Tetragonal LiCu2TaS4 from first principles

LiCu2TaS4 was modelled from LiCu2TaSe4 (P-42m; itself a constructed crystal) by replacing Se by S.

Our DFT code relaxed the cell in r2SCAN, with our DFT code's soft PAW datasets, plane waves to 500 eV, Gaussian smearing of 0.02 eV. That geometry also served for the hybrid HSE06 (VASP). A copy was also relaxed with PBEsol (Quantum ESPRESSO) and the machine-learned potential PET-OMat-S+D3(BJ).

Computing times, on virtual CPUs of a shared AMD EPYC server
Method | k-points | One run
r2SCAN (our DFT code) | 5×5×4 | 36 s on 1 CPU
PBEsol (Quantum ESPRESSO) | 5×5×4 | not given
LMBJ (VASP) | 5×5×4 | not given
LAK (VASP) | 5×5×4 | not given
r2SCANh (our DFT code) | 3×3×2 | 47 s on 1 CPU
HSE06 (VASP) | 3×3×2 | not given
HSE06+BSE (VASP) | 6×6×6 | not given
PET-OMat-S+D3(BJ) | n/a | under 1 s on 1 CPU
One run is the wall time to compute the 8-atom cell from scratch, at fixed geometry with those k-points, plus any analysis of its bands, orbitals and charges, which differs between methods. The time of a method with +BSE in its name includes its semilocal bands and screening, but not the run whose gap it borrows.

The formation energy's elemental references include the S8 molecule.

{"space_group": "P-42m (No. 111)", "abc_angstrom": [5.494, 5.494, 6.048], "angles": [90, 90, 90], "sites": [["Li", "1a", 0, 0, 0], ["Cu", "2f", 0, 0.5, 0.5], ["S", "4n", 0.2417, 0.2417, 0.2819], ["Ta", "1c", 0, 0, 0.5]]}

Property | Method and value
Band gap (eV) | r2SCAN gives 2.07, HSE06 gives 2.91, PBEsol gives 1.87
Formation energy (eV/atom) | r2SCAN gives −0.947, PBEsol gives −0.810, PET-OMat-S+D3(BJ) gives −0.813
Volume per atom (Å³) | r2SCAN gives 22.82, PBEsol gives 21.99, PET-OMat-S+D3(BJ) gives 21.08
Mean static permittivity | r2SCAN gives 5.2, PBEsol gives 5.7
Bulk modulus (GPa) | PET-OMat-S+D3(BJ) gives 29
Harmonic-mean electron mass (m_e) | r2SCAN gives 1.081

In r2SCAN the gap is indirect; the valence edge is mainly S p and Cu d; the conduction edge is mainly Ta d and S p. LMBJ in the program VASP disagrees on the harmonic-mean electron mass, giving 1.451 m_e. Excitons were added by the Bethe-Salpeter equation (HSE06+BSE, in VASP), on r2SCAN bands moved rigidly to the gap of HSE06. In tests, such excitons' binding energies lay 10 to 90% above those of published calculations. The ions are held still. In a polar crystal their screening weakens the real binding, at times severalfold if it is well under 1 eV. In HSE06+BSE, the lowest direct exciton's binding energy is 0.79 eV. The binding energy counts from the smallest direct gap, and that exciton is dark or weak.

At 0 K, r2SCAN finds no imaginary vibration at the zone centre.